Relaxed point defects in Si2BAs (I-42d)

Each is one defect in a periodic cell, named by the atoms that it adds and removes. Nearby atoms may have rearranged, and its site needn't be the most stable one. Unless it was free, the lattice is the bulk crystal's, which may come from another functional.

One interstitial H atom (As12B12HSi24, charge +1), loosely relaxed in r2SCAN:
49
Lattice="2.5426 -7.6278 -5.0219 2.5426 7.6278 -5.0219 7.6278 -2.5426 5.0219" pbc="T T T"
B 5.058 -2.527 -7.527
As 7.627 -0.02 -7.531
Si 3.796 -3.505 -6.271
Si 6.332 -1.576 -6.27
Si 3.808 1.612 -6.277
As 5.075 -5.088 -5.032
B 7.606 -2.535 -5.028
As 5.069 0.019 -5.03
As 10.171 -0.018 -5.035
H 2.688 6.418 -4.99
Si 6.653 -3.807 -3.77
Si 3.494 -1.265 -3.789
Si 8.548 -1.244 -3.779
Si 6.651 1.294 -3.779
Si 3.475 3.842 -3.78
Si 3.529 -6.366 -3.737
Si 11.618 -3.827 -3.665
B 2.562 0.052 -2.559
B 2.531 -5.084 -2.533
B 7.611 -5.083 -2.522
As 5.073 -2.529 -2.526
As 10.108 -2.491 -2.479
B 7.609 0.035 -2.524
As 5.064 2.572 -2.531
B 7.595 5.072 -2.545
Si 1.342 -0.973 -1.372
Si 6.354 -6.05 -1.269
Si 3.82 -4.132 -1.282
Si 6.346 -0.941 -1.272
Si 3.818 0.984 -1.269
Si 8.889 0.981 -1.264
Si 6.327 4.143 -1.267
Si 8.868 -4.133 -1.25
B 10.153 -10.152 -0.012
B 5.081 -5.092 -0.022
B 10.155 -5.079 -0.012
As 2.546 -2.539 -0.032
As 7.612 -2.53 -0.017
B 5.076 0.011 -0.017
B 10.159 0.03 -0.019
As 7.593 2.55 -0.007
Si 9.208 -6.36 1.231
Si 6.023 -3.807 1.226
Si 4.117 -1.263 1.228
Si 9.198 -1.243 1.221
Si 6.017 1.272 1.256
As 7.612 -5.076 2.473
As 7.617 -0.002 2.503
Si 6.317 -1.605 3.711

One interstitial H atom (As12B12HSi24, charge -1), loosely relaxed in r2SCAN:
49
Lattice="2.5426 -7.6278 -5.0219 2.5426 7.6278 -5.0219 7.6278 -2.5426 5.0219" pbc="T T T"
B 5.104 -2.521 -7.524
Si 3.839 -3.479 -6.251
Si 6.376 -1.565 -6.258
Si 3.848 1.609 -6.26
B 2.574 -7.605 -5.007
As 5.121 -5.056 -5.002
B 2.577 -2.522 -4.993
B 7.646 -2.529 -5.013
As 5.102 0.014 -5.013
B 2.596 2.53 -4.99
Si 3.529 -6.326 -3.751
Si 11.775 -3.784 -3.752
Si 8.608 -1.25 -3.775
Si 6.697 1.293 -3.779
Si 6.682 -3.772 -3.719
Si 3.547 -1.265 -3.716
Si 3.527 3.829 -3.748
B 7.659 0.024 -2.579
As 5.109 -7.608 -2.492
B 2.574 -5.057 -2.498
B 7.646 -5.048 -2.472
As 10.192 -2.514 -2.49
B 2.583 0.007 -2.47
As 5.115 2.556 -2.494
As 5.147 -2.476 -2.439
As 10.166 2.523 -2.435
Si 3.855 -4.086 -1.258
Si 8.933 -9.184 -1.238
Si 6.379 -6.016 -1.228
Si 8.933 -4.109 -1.221
Si 1.29 -0.953 -1.247
Si 3.844 0.975 -1.219
Si 6.378 4.157 -1.245
Si 6.543 -0.799 -1.104
Si 8.788 0.848 -1.12
H 7.652 0.02 -0.126
As 7.662 -7.605 0.015
B 5.106 -5.052 0.013
As 7.685 -2.553 0.045
As 2.57 -2.524 0.019
B 5.095 0.054 0.042
As 7.629 2.592 0.025
Si 9.226 -6.318 1.294
Si 6.085 -3.81 1.294
Si 9.265 -1.281 1.295
Si 4.159 -1.245 1.269
Si 6.051 1.323 1.3
B 5.116 -2.516 2.522
As 7.66 0.022 2.525

One interstitial F atom (As12B12FSi24, charge +1), loosely relaxed in r2SCAN:
49
Lattice="2.5426 -7.6278 -5.0219 2.5426 7.6278 -5.0219 7.6278 -2.5426 5.0219" pbc="T T T"
B 5.109 -2.553 -7.553
As 7.614 0.005 -7.521
Si 6.583 -1.838 -6.431
Si 3.75 1.668 -6.447
Si 3.829 -3.47 -6.266
F 5.812 -1.082 -5.139
As 5.069 -5.071 -5.002
B 7.776 -2.664 -5.036
B 12.67 -2.522 -4.99
B 2.549 2.512 -4.993
As 4.645 0.504 -4.733
Si 3.475 -6.342 -3.759
Si 6.683 -3.816 -3.78
Si 8.58 -1.267 -3.809
Si 3.515 3.814 -3.777
Si 11.765 -3.801 -3.748
Si 3.355 -1.219 -3.697
Si 6.638 1.386 -3.736
B 2.547 -5.019 -2.56
As 5.073 -2.483 -2.564
B 7.591 0.001 -2.558
B 7.605 -5.069 -2.505
As 10.128 -2.54 -2.535
As 10.158 2.553 -2.506
B 2.441 0.03 -2.425
As 5.073 2.595 -2.439
Si 3.812 -4.073 -1.287
Si 8.871 -4.101 -1.254
Si 6.332 -0.937 -1.272
Si 8.899 0.929 -1.285
Si 8.893 -9.193 -1.248
Si 6.344 -6.031 -1.248
Si 1.21 -0.95 -1.193
Si 3.779 0.973 -1.22
Si 6.483 4.078 -1.249
As 7.624 -7.605 -0.008
B 5.068 -5.045 -0.023
B 10.165 -5.027 -0.021
As 2.539 -2.529 -0.004
As 7.61 -2.522 -0.013
B 5.077 0.014 -0.004
As 7.687 2.49 0.018
Si 9.208 -6.304 1.22
Si 6.04 -3.792 1.244
Si 4.13 -1.259 1.251
Si 9.151 -1.262 1.296
Si 6.025 1.288 1.26
B 5.105 -2.525 2.496
As 7.606 0.042 2.532

One interstitial F atom (As12B12FSi24, atomic moments summing to 0.5 μB), loosely relaxed in r2SCAN:
49
Lattice="2.5426 -7.6278 -5.0219 2.5426 7.6278 -5.0219 7.6278 -2.5426 5.0219" pbc="T T T"
B 5.133 -2.613 -7.611
As 7.61 0.003 -7.507
Si 6.549 -1.847 -6.429
Si 3.753 1.663 -6.356
Si 3.838 -3.474 -6.283
F 5.495 -1.196 -5.348
As 5.082 -5.066 -5.003
B 7.753 -2.611 -5.035
B 2.549 -2.493 -5.036
B 12.674 -2.525 -4.983
As 4.639 0.616 -4.529
Si 6.69 -3.797 -3.776
Si 11.776 -3.828 -3.752
Si 8.603 -1.27 -3.787
Si 3.508 3.77 -3.826
Si 3.481 -6.341 -3.747
Si 3.387 -1.217 -3.692
Si 6.715 1.328 -3.75
B 7.62 -5.065 -2.509
B 2.545 -5.043 -2.531
As 10.181 -2.551 -2.512
As 5.076 -2.489 -2.547
B 7.628 -0.009 -2.545
As 5.103 2.579 -2.479
B 2.441 0.027 -2.428
Si 6.357 -6.025 -1.252
Si 3.824 -4.088 -1.275
Si 8.889 -4.097 -1.252
Si 6.345 -0.934 -1.268
Si 8.869 0.969 -1.281
Si 8.899 -9.194 -1.245
Si 1.211 -0.944 -1.194
Si 3.784 0.98 -1.237
Si 6.453 4.114 -1.24
As 7.635 -7.603 -0.004
B 5.093 -5.046 -0.015
As 2.544 -2.529 -0.003
As 7.62 -2.515 -0.012
B 5.075 0.021 -0.006
B 10.11 0.012 -0.03
As 7.653 2.526 0
Si 9.225 -6.314 1.239
Si 6.055 -3.785 1.245
Si 4.129 -1.253 1.257
Si 9.171 -1.247 1.274
Si 6.033 1.295 1.257
As 7.62 -5.067 2.515
B 5.109 -2.52 2.499
As 7.614 0.036 2.526

One interstitial P atom (As12B12PSi24, charge -3), loosely relaxed in r2SCAN:
49
Lattice="2.5426 -7.6278 -5.0219 2.5426 7.6278 -5.0219 7.6278 -2.5426 5.0219" pbc="T T T"
B 5.11 -2.592 -7.548
Si 3.874 1.577 -6.364
Si 6.368 -1.614 -6.284
Si 3.983 -3.424 -6.102
B 7.652 -2.547 -5.052
As 5.091 0.01 -5.051
B 2.63 2.528 -5.138
As 5.16 -5.075 -5.017
B 2.617 -2.49 -4.969
B 2.57 7.532 -4.971
As 10.121 -0.06 -4.946
Si 3.547 -6.373 -3.797
Si 6.766 -3.838 -3.766
Si 6.703 1.271 -3.801
Si 3.509 3.809 -3.827
Si 11.777 -3.887 -3.749
Si 8.518 -1.282 -3.715
Si 3.468 -1.173 -3.724
B 7.688 -5.159 -2.572
B 2.606 -5.091 -2.569
As 5.116 -2.502 -2.571
B 2.431 0.087 -2.582
As 5.094 2.561 -2.584
As 5.11 -7.638 -2.519
As 10.186 -2.594 -2.55
B 7.598 0.011 -2.507
As 9.859 -7.303 -1.686
Si 3.709 0.999 -1.387
Si 6.415 -6.062 -1.262
Si 8.988 -4.284 -1.323
Si 3.867 -4.113 -1.301
Si 1.264 -0.927 -1.288
Si 8.893 0.939 -1.258
Si 6.375 4.199 -1.337
Si 6.344 -0.921 -1.216
Si 8.881 -9.338 -1.12
As 7.703 -2.677 -0.205
B 4.906 0.039 -0.187
As 2.575 -2.525 -0.054
As 7.61 2.601 -0.107
B 5.126 -5.078 -0.04
Si 5.883 1.388 0.946
Si 9.264 -1.344 1.011
Si 9.248 -6.356 1.244
Si 6.103 -3.779 1.195
Si 4.174 -1.219 1.203
P 7.301 -0.331 1.266
B 5.134 -2.498 2.441
As 7.644 -5.083 2.485

One interstitial P atom (As12B12PSi24, charge -1), loosely relaxed in r2SCAN:
49
Lattice="2.5426 -7.6278 -5.0219 2.5426 7.6278 -5.0219 7.6278 -2.5426 5.0219" pbc="T T T"
As 7.618 -0.039 -7.568
B 5.028 2.522 -7.51
B 4.752 -2.549 -7.407
Si 6.412 -1.777 -6.44
Si 3.721 1.606 -6.234
Si 3.626 -3.523 -6.141
As 5.01 -0.06 -5.118
As 5.029 -5.093 -5.001
B 7.601 -2.59 -5.041
B 12.686 -2.58 -4.991
As 10.126 -0.044 -5.007
B 7.602 2.485 -5.036
P 2.625 4.15 -4.098
Si 6.62 1.165 -3.863
Si 11.695 -3.872 -3.787
Si 6.667 -3.825 -3.782
Si 3.448 -1.267 -3.752
Si 8.514 -1.311 -3.77
Si 3.449 -6.382 -3.736
Si 4.532 4.41 -3.278
As 5.075 -2.576 -2.556
B 7.527 -0.057 -2.596
B 7.59 -5.089 -2.501
As 10.093 -2.519 -2.519
B 2.482 -0.007 -2.498
As 5.204 2.382 -2.483
As 10.088 2.493 -2.453
B 7.612 5.066 -2.532
Si 6.339 -6.082 -1.259
Si 3.852 -4.196 -1.317
Si 6.309 -0.965 -1.277
Si 8.713 0.905 -1.312
Si 3.751 0.963 -1.252
Si 6.309 4.12 -1.279
Si 8.865 -9.261 -1.231
Si 8.847 -4.113 -1.238
Si 1.232 -0.99 -1.232
As 2.863 -2.409 -0.206
As 7.543 -2.566 0.011
B 9.932 -0.049 -0.027
B 5.121 0.09 -0.022
As 7.562 2.562 -0.001
B 10.033 -5.08 0.094
Si 4.242 -1.19 1.216
Si 9.126 -6.374 1.307
Si 5.997 -3.862 1.261
Si 9.112 -1.301 1.292
Si 6.03 1.326 1.261
As 7.546 -0.019 2.552

One interstitial P atom (As12B12PSi24, charge -2, atomic moments summing to 0.3 μB), loosely relaxed in r2SCAN:
49
Lattice="2.5426 -7.6278 -5.0219 2.5426 7.6278 -5.0219 7.6278 -2.5426 5.0219" pbc="T T T"
B 5.117 -2.561 -7.568
Si 3.898 1.579 -6.365
Si 6.375 -1.591 -6.295
Si 3.939 -3.422 -6.182
As 5.129 -5.069 -5.054
B 2.661 2.527 -5.133
B 2.596 -2.504 -4.998
B 7.645 -2.536 -5.049
As 5.103 0.004 -5.042
B 2.571 7.578 -5.017
As 10.101 -0.044 -4.944
Si 3.544 -6.358 -3.813
Si 6.695 -3.791 -3.778
Si 11.781 -3.844 -3.779
Si 6.7 1.275 -3.784
Si 3.53 3.807 -3.817
Si 8.525 -1.279 -3.711
Si 3.484 -1.209 -3.74
B 2.609 -5.083 -2.578
B 7.628 -5.1 -2.583
B 2.489 0.052 -2.562
As 5.101 2.555 -2.553
As 5.106 -7.627 -2.53
As 10.19 -2.574 -2.55
As 5.109 -2.491 -2.541
B 7.608 0.01 -2.487
As 9.759 -7.233 -1.809
Si 6.387 -6.046 -1.264
Si 8.968 -4.26 -1.35
Si 3.857 -4.111 -1.299
Si 1.267 -0.932 -1.3
Si 3.743 0.99 -1.344
Si 6.378 4.173 -1.304
Si 6.375 -0.923 -1.178
Si 8.908 0.93 -1.245
Si 8.852 -9.296 -1.15
As 7.72 -2.701 -0.177
As 2.568 -2.526 -0.052
B 4.942 0.029 -0.118
As 7.627 2.571 -0.064
B 5.108 -5.077 -0.032
Si 9.346 -1.377 1.014
Si 5.939 1.34 1.062
Si 9.237 -6.352 1.241
Si 6.092 -3.792 1.204
Si 4.148 -1.243 1.216
P 7.36 -0.489 1.203
As 7.635 -5.085 2.489
B 5.115 -2.516 2.455

One interstitial Zn atom (As12B12Si24Zn, charge +2), loosely relaxed in r2SCAN:
49
Lattice="2.5426 -7.6278 -5.0219 2.5426 7.6278 -5.0219 7.6278 -2.5426 5.0219" pbc="T T T"
B 5.122 -2.549 -7.549
B 5.076 2.547 -7.529
Si 6.34 -1.553 -6.265
Si 3.805 1.584 -6.289
Si 3.822 -3.522 -6.182
As 5.105 -5.103 -4.997
B 2.536 -2.534 -5.008
B 7.598 -2.533 -5.034
As 5.059 0.01 -5.014
As 10.157 -0.004 -5.012
B 2.545 2.547 -5.012
Si 3.493 -6.349 -3.752
Si 6.68 -3.812 -3.763
Si 11.759 -3.739 -3.773
Si 8.578 -1.281 -3.776
Si 6.691 1.253 -3.791
Si 3.736 3.818 -3.776
Si 3.511 -1.286 -3.75
As 5.077 -7.628 -2.522
B 7.631 -5.086 -2.511
As 5.101 -2.554 -2.516
As 10.148 -2.552 -2.501
B 2.559 -0.028 -2.494
B 7.618 -0.03 -2.531
As 5.133 2.494 -2.484
B 7.616 5.076 -2.529
Si 8.89 0.975 -1.353
Si 6.355 -6.05 -1.261
Si 3.835 -4.14 -1.275
Si 1.266 -0.958 -1.255
Si 6.353 -0.964 -1.26
Si 6.288 4.199 -1.308
Si 8.821 -9.277 -1.196
Si 8.895 -4.142 -1.248
Si 3.81 0.941 -1.242
As 2.608 -2.509 -0.051
As 7.559 2.608 -0.088
B 5.087 -5.091 -0.011
As 7.615 -2.552 -0.012
B 0.009 0.015 -0.01
B 5.093 -0.004 -0.007
Si 6.036 -3.824 1.247
Si 9.216 -6.364 1.253
Si 9.205 -1.362 1.273
Si 4.139 -1.254 1.258
Si 6.008 1.271 1.257
Zn 9.006 1.269 1.268
As 7.644 -5.072 2.491
As 7.554 -0.07 2.601

One interstitial Zn atom (As12B12Si24Zn), loosely relaxed in r2SCAN:
49
Lattice="2.5426 -7.6278 -5.0219 2.5426 7.6278 -5.0219 7.6278 -2.5426 5.0219" pbc="T T T"
B 5.081 -2.537 -7.553
B 5.073 2.543 -7.529
Si 6.35 -1.593 -6.284
Si 3.786 1.577 -6.281
Si 3.863 -3.452 -6.24
As 5.065 -0.01 -5.052
As 5.115 -5.092 -5.023
B 2.56 -2.546 -5.023
B 7.607 -2.539 -5.038
As 10.165 -0.001 -5.025
B 7.613 2.547 -5.029
As 5.083 5.074 -5.012
Si 3.497 -6.344 -3.763
Si 6.683 -3.808 -3.768
Si 11.765 -3.809 -3.763
Si 3.507 -1.291 -3.765
Si 8.559 -1.262 -3.799
Si 6.662 1.257 -3.811
Si 3.485 3.81 -3.753
Si 8.514 -6.273 -3.684
As 5.069 -2.577 -2.55
B 7.622 0.007 -2.583
As 5.086 -7.625 -2.52
B 7.59 -5.031 -2.47
As 10.159 -2.541 -2.535
As 5.083 2.531 -2.527
B 2.619 -0.078 -2.444
Si 6.313 -0.967 -1.361
Si 8.96 0.974 -1.381
Si 3.805 -4.133 -1.255
Si 8.944 -4.149 -1.257
Si 6.317 4.167 -1.276
Si 8.878 -9.247 -1.221
Si 6.337 -6.04 -1.245
Si 1.278 -0.972 -1.227
Si 3.864 0.948 -1.218
As 7.647 -2.614 -0.022
B 0.009 -0.003 0.004
B 5.124 0.007 0.023
B 10.151 -0.024 0.007
As 7.62 2.612 -0.04
Zn 7.674 -0.01 0.273
Si 9.237 -6.364 1.242
Si 6.015 -3.809 1.251
Si 4.138 -1.266 1.264
Si 9.327 -1.376 1.353
As 7.655 -5.046 2.464
B 5.086 -2.539 2.504
As 7.64 0.003 2.666

One interstitial Zn atom (As12B12Si24Zn, charge +1, atomic moments summing to 0.4 μB), loosely relaxed in r2SCAN:
49
Lattice="2.5426 -7.6278 -5.0219 2.5426 7.6278 -5.0219 7.6278 -2.5426 5.0219" pbc="T T T"
B 5.085 -2.534 -7.548
B 5.069 2.538 -7.527
Si 6.351 -1.58 -6.287
Si 3.779 1.574 -6.286
Si 3.873 -3.465 -6.244
As 5.11 -5.095 -5.009
B 2.567 -2.55 -5.025
B 7.606 -2.535 -5.036
As 5.066 -0.001 -5.043
As 10.166 0.001 -5.02
B 7.617 2.542 -5.027
As 5.088 5.073 -5.013
Si 3.498 -6.353 -3.758
Si 6.681 -3.809 -3.774
Si 11.767 -3.804 -3.759
Si 3.514 -1.289 -3.77
Si 8.569 -1.266 -3.795
Si 6.653 1.268 -3.802
Si 3.483 3.816 -3.756
Si 8.526 -6.279 -3.691
B 7.62 0.006 -2.57
As 5.09 -7.622 -2.517
B 7.598 -5.037 -2.472
As 5.058 -2.595 -2.548
As 10.155 -2.542 -2.531
As 5.079 2.538 -2.523
B 2.616 -0.066 -2.448
Si 6.307 -1.005 -1.374
Si 8.962 1.017 -1.399
Si 8.945 -4.148 -1.259
Si 6.315 4.161 -1.277
Si 8.87 -9.25 -1.217
Si 6.343 -6.045 -1.245
Si 3.797 -4.144 -1.248
Si 1.285 -0.967 -1.223
Si 3.864 0.96 -1.224
As 7.639 -2.617 -0.012
B 0.007 -0.002 0.005
B 5.138 -0.003 0.017
B 10.128 -0.011 0.005
As 7.627 2.614 -0.033
Zn 7.677 -0.004 0.254
Si 9.24 -6.369 1.236
Si 6.01 -3.814 1.253
Si 9.31 -1.368 1.349
Si 4.137 -1.27 1.264
As 7.673 -5.036 2.45
B 5.082 -2.543 2.508
As 7.636 -0.002 2.672

One interstitial N atom (As12B12NSi24, charge -3), loosely relaxed in r2SCAN:
49
Lattice="2.5426 -7.6278 -5.0219 2.5426 7.6278 -5.0219 7.6278 -2.5426 5.0219" pbc="T T T"
B 5.078 -2.556 -7.521
As 7.629 -0.007 -7.531
Si 6.343 -1.58 -6.262
Si 3.835 1.604 -6.283
Si 3.858 -3.483 -6.171
As 5.146 -5.077 -5.008
B 2.563 -2.535 -4.991
B 7.628 -2.536 -5.034
As 5.059 -0.002 -5.028
As 10.167 -0.01 -4.996
B 2.637 2.549 -5.029
Si 3.525 -6.34 -3.779
Si 8.561 -1.26 -3.766
Si 6.676 1.262 -3.806
Si 3.511 3.804 -3.768
Si 6.72 -3.844 -3.743
Si 11.768 -3.791 -3.745
Si 3.464 -1.239 -3.735
B 7.715 -5.184 -2.589
B 7.601 0.002 -2.581
B 2.467 0.078 -2.59
B 2.551 -5.086 -2.532
As 5.115 -2.51 -2.5
As 10.164 -2.543 -2.491
As 5.104 2.553 -2.517
As 10.136 2.497 -2.445
Si 6.401 -6.041 -1.288
Si 8.919 -4.236 -1.286
Si 3.835 -4.108 -1.294
Si 1.275 -0.945 -1.309
Si 3.744 0.951 -1.313
Si 6.372 4.194 -1.289
Si 8.911 -9.227 -1.199
Si 6.504 -0.835 -1.069
Si 8.694 0.794 -1.025
As 7.644 -2.719 -0.073
B 4.948 0.003 -0.062
B 5.09 -5.1 -0.036
As 2.539 -2.541 -0.009
B 0.031 -0.013 0.018
As 7.631 2.69 -0.021
N 7.581 -0.04 0.182
Si 8.986 -1.127 1.139
Si 6.24 1.088 1.134
Si 6.076 -3.856 1.248
Si 4.13 -1.25 1.215
Si 9.203 -6.325 1.285
B 5.119 -2.507 2.464
As 7.668 0.017 2.776

One interstitial N atom (As12B12NSi24, charge -1), loosely relaxed in r2SCAN:
49
Lattice="2.5426 -7.6278 -5.0219 2.5426 7.6278 -5.0219 7.6278 -2.5426 5.0219" pbc="T T T"
As 7.623 0.014 -7.51
B 5.037 -2.331 -7.39
Si 3.828 1.488 -6.371
Si 3.817 -3.473 -6.263
Si 6.363 -1.51 -6.159
As 5.085 -5.077 -5.015
B 7.617 -2.526 -4.984
B 12.701 -2.537 -5.011
As 5.068 0.024 -4.991
As 10.158 -0.005 -5.009
B 7.584 2.524 -5.003
N 2.389 3.542 -4.717
Si 3.497 -6.347 -3.758
Si 11.699 -3.779 -3.763
Si 6.67 -3.809 -3.738
Si 3.491 -1.282 -3.745
Si 8.542 -1.239 -3.724
Si 6.591 1.314 -3.732
Si 3.467 4.163 -3.592
B 2.538 -5.083 -2.524
B 7.621 -5.096 -2.494
As 10.116 -2.567 -2.537
As 5.063 -2.548 -2.478
B 2.521 -0.058 -2.452
B 7.57 0.046 -2.479
As 10.155 2.514 -2.505
As 4.983 2.602 -2.528
B 7.606 5.097 -2.498
Si 8.907 -9.202 -1.258
Si 6.342 -6.038 -1.229
Si 3.777 -4.146 -1.218
Si 8.881 -4.143 -1.238
Si 1.253 -0.989 -1.218
Si 6.336 -0.943 -1.229
Si 8.962 0.929 -1.206
Si 3.795 0.961 -1.244
Si 6.31 4.158 -1.231
B 10.071 -0.407 -0.156
B 10.156 -5.095 0.011
As 7.546 -2.616 0.017
As 2.576 -2.509 0.048
B 5.083 0.028 0.014
As 7.603 2.567 -0.027
Si 9.201 -6.359 1.259
Si 5.985 -3.844 1.286
Si 9.16 -1.47 1.258
Si 4.15 -1.236 1.274
Si 6.05 1.299 1.251
As 7.667 -0.003 2.471

One interstitial N atom (As12B12NSi24, charge +1), loosely relaxed in r2SCAN:
49
Lattice="2.5426 -7.6278 -5.0219 2.5426 7.6278 -5.0219 7.6278 -2.5426 5.0219" pbc="T T T"
B 4.569 -2.872 -7.941
B 5.046 2.558 -7.51
Si 6.475 -1.709 -6.369
Si 3.696 -3.563 -6.207
Si 3.758 1.685 -6.188
As 5.042 -0.088 -5.142
As 5.062 -5.104 -5.013
B 7.649 -2.6 -5.012
B 12.685 -2.525 -5.026
As 10.139 -0.016 -5.001
B 7.617 2.518 -5.036
Si 6.672 1.194 -3.863
N 2.582 3.792 -3.88
Si 6.652 -3.828 -3.764
Si 11.61 -3.716 -3.821
Si 3.476 -1.288 -3.777
Si 8.544 -1.274 -3.767
Si 3.458 -6.354 -3.741
Si 4.113 4.248 -3.336
B 7.561 -0.025 -2.553
As 5.091 -7.623 -2.537
B 7.603 -5.088 -2.516
As 5.066 -2.545 -2.521
B 2.519 -0.017 -2.517
As 5.188 2.441 -2.46
As 10.126 2.53 -2.479
B 7.6 5.085 -2.526
As 10.1 -2.463 -2.443
Si 6.357 -6.057 -1.255
Si 3.83 -4.157 -1.275
Si 8.857 -4.129 -1.251
Si 1.231 -0.954 -1.254
Si 6.334 -0.967 -1.262
Si 3.77 0.939 -1.25
Si 8.8 0.942 -1.304
Si 8.846 -9.221 -1.242
Si 6.391 4.105 -1.227
As 2.689 -2.434 -0.068
B 10.102 -5.086 0.02
As 7.576 -2.572 0
B 5.108 0.039 -0.018
As 7.589 2.542 -0.011
B 9.978 0.111 0.143
Si 4.198 -1.205 1.241
Si 9.16 -6.353 1.279
Si 6.009 -3.836 1.261
Si 9.117 -1.323 1.291
Si 6.027 1.295 1.257
As 7.545 -0.032 2.532

One interstitial N atom (As12B12NSi24, charge -2, atomic moments summing to 0.6 μB), loosely relaxed in r2SCAN:
49
Lattice="2.5426 -7.6278 -5.0219 2.5426 7.6278 -5.0219 7.6278 -2.5426 5.0219" pbc="T T T"
B 5.107 -0.016 -10.013
B 5.085 -2.555 -7.518
As 7.63 -0.01 -7.528
Si 6.348 -1.581 -6.262
Si 3.841 1.605 -6.291
Si 3.873 -3.478 -6.172
As 5.141 -5.075 -4.997
B 2.561 -2.54 -4.996
B 7.628 -2.538 -5.031
As 5.066 0.005 -5.033
As 10.167 -0.004 -4.989
B 2.64 2.556 -5.036
Si 3.525 -6.346 -3.772
Si 6.728 -3.846 -3.752
Si 8.564 -1.263 -3.767
Si 3.467 -1.231 -3.76
Si 6.676 1.265 -3.806
Si 3.517 3.815 -3.768
Si 11.766 -3.793 -3.732
B 7.706 -5.17 -2.566
B 7.604 0.002 -2.579
B 2.474 0.056 -2.556
B 2.557 -5.084 -2.533
As 5.116 -2.5 -2.495
As 10.162 -2.535 -2.49
As 5.109 2.555 -2.523
As 10.139 2.489 -2.446
Si 6.398 -6.052 -1.282
Si 8.937 -4.233 -1.289
Si 3.838 -4.107 -1.298
Si 1.252 -0.955 -1.297
Si 3.747 0.978 -1.312
Si 6.368 4.189 -1.288
Si 8.897 -9.234 -1.19
Si 6.491 -0.846 -1.091
Si 8.697 0.799 -1.035
As 7.63 -2.732 -0.073
B 4.945 0.004 -0.068
B 5.093 -5.094 -0.034
As 2.546 -2.537 -0.016
As 7.638 2.689 -0.025
N 7.566 -0.053 0.181
Si 8.95 -1.1 1.095
Si 6.272 1.066 1.102
Si 4.128 -1.249 1.219
Si 9.206 -6.327 1.283
Si 6.072 -3.861 1.26
B 5.118 -2.508 2.468
As 7.663 0.013 2.8

One interstitial N atom (As12B12NSi24, atomic moments summing to 0.4 μB), loosely relaxed in r2SCAN:
49
Lattice="2.5426 -7.6278 -5.0219 2.5426 7.6278 -5.0219 7.6278 -2.5426 5.0219" pbc="T T T"
B 5.023 -2.43 -7.457
As 7.6 0.013 -7.512
B 5.076 2.541 -7.536
Si 3.807 -3.498 -6.253
Si 3.898 1.442 -6.327
Si 6.348 -1.562 -6.215
As 5.088 -5.084 -5.001
B 2.533 -2.562 -4.994
B 7.6 -2.505 -4.978
B 12.685 -2.532 -5.018
As 5.109 -0.04 -4.956
As 10.155 -0.001 -5.007
B 2.627 2.055 -4.988
B 7.591 2.533 -5.01
As 5.082 5.084 -4.992
Si 3.486 -6.345 -3.764
Si 11.691 -3.774 -3.764
Si 6.672 -3.811 -3.736
Si 3.507 -1.32 -3.711
Si 8.571 -1.231 -3.714
Si 6.64 1.315 -3.714
Si 3.384 4.061 -3.729
As 4.954 2.59 -2.562
B 7.625 -5.1 -2.486
As 10.137 -2.566 -2.506
As 5.104 -2.545 -2.455
B 7.586 5.112 -2.515
B 2.554 -0.109 -2.405
B 7.657 0.06 -2.422
Si 8.888 -9.196 -1.265
Si 8.84 1.25 -1.252
Si 6.261 4.201 -1.272
Si 6.334 -6.043 -1.234
Si 3.785 -4.145 -1.227
Si 8.891 -4.145 -1.225
Si 1.254 -0.986 -1.2
Si 6.373 -0.926 -1.202
Si 3.8 0.961 -1.233
As 7.59 -2.574 0.023
B 5.079 0.02 0.016
As 7.503 2.662 -0.003
N 9.916 0.933 0.087
Si 5.976 -3.788 1.241
Si 9.192 -6.373 1.267
Si 4.109 -1.236 1.267
Si 6.039 1.273 1.269
Si 9.21 -1.495 1.36
As 7.62 -5.005 2.446
As 7.676 -0.007 2.483

One interstitial Co atom (As12B12CoSi24, charge +3), loosely relaxed in r2SCAN:
49
Lattice="2.5426 -7.6278 -5.0219 2.5426 7.6278 -5.0219 7.6278 -2.5426 5.0219" pbc="T T T"
B 5.095 -2.583 -7.547
As 7.617 -0.006 -7.54
Si 6.33 -1.559 -6.302
Si 3.816 1.586 -6.331
Si 3.794 -3.544 -6.248
As 5.086 -5.099 -5.005
B 7.605 -2.549 -5.024
As 5.066 0.021 -5.007
As 10.167 -0.006 -5.02
B 2.571 2.503 -5.009
B 7.631 2.539 -5.016
Si 3.491 -6.361 -3.771
Si 6.656 -3.802 -3.775
Si 11.709 -3.812 -3.842
Si 3.5 -1.26 -3.773
Si 8.586 -1.279 -3.777
Si 6.694 1.263 -3.78
Si 3.723 3.8 -3.778
B 2.546 -5.08 -2.518
B 7.601 -5.068 -2.487
As 10.156 -2.562 -2.5
As 5.087 -2.535 -2.506
B 2.549 0 -2.483
B 7.632 -0.016 -2.486
As 5.127 2.493 -2.462
B 7.614 5.062 -2.514
Si 6.35 -6.052 -1.256
Si 3.839 -4.142 -1.287
Si 1.275 -0.961 -1.269
Si 6.354 -0.956 -1.251
Si 8.906 0.999 -1.269
Si 6.306 4.175 -1.308
Si 8.885 -4.122 -1.25
Si 3.805 0.944 -1.236
B 10.154 -5.068 0.009
As 2.597 -2.526 -0.043
As 7.623 -2.527 0.021
B 0.013 -0.011 -0.006
B 5.084 -0.005 0.018
As 7.533 2.559 -0.016
Si 9.217 -6.36 1.239
Si 6.04 -3.818 1.244
Co 9.154 1.251 1.244
Si 4.135 -1.265 1.256
Si 9.245 -1.29 1.275
Si 5.967 1.289 1.263
As 7.634 -5.083 2.519
As 7.539 0.005 2.558
Si 6.311 -1.637 3.778
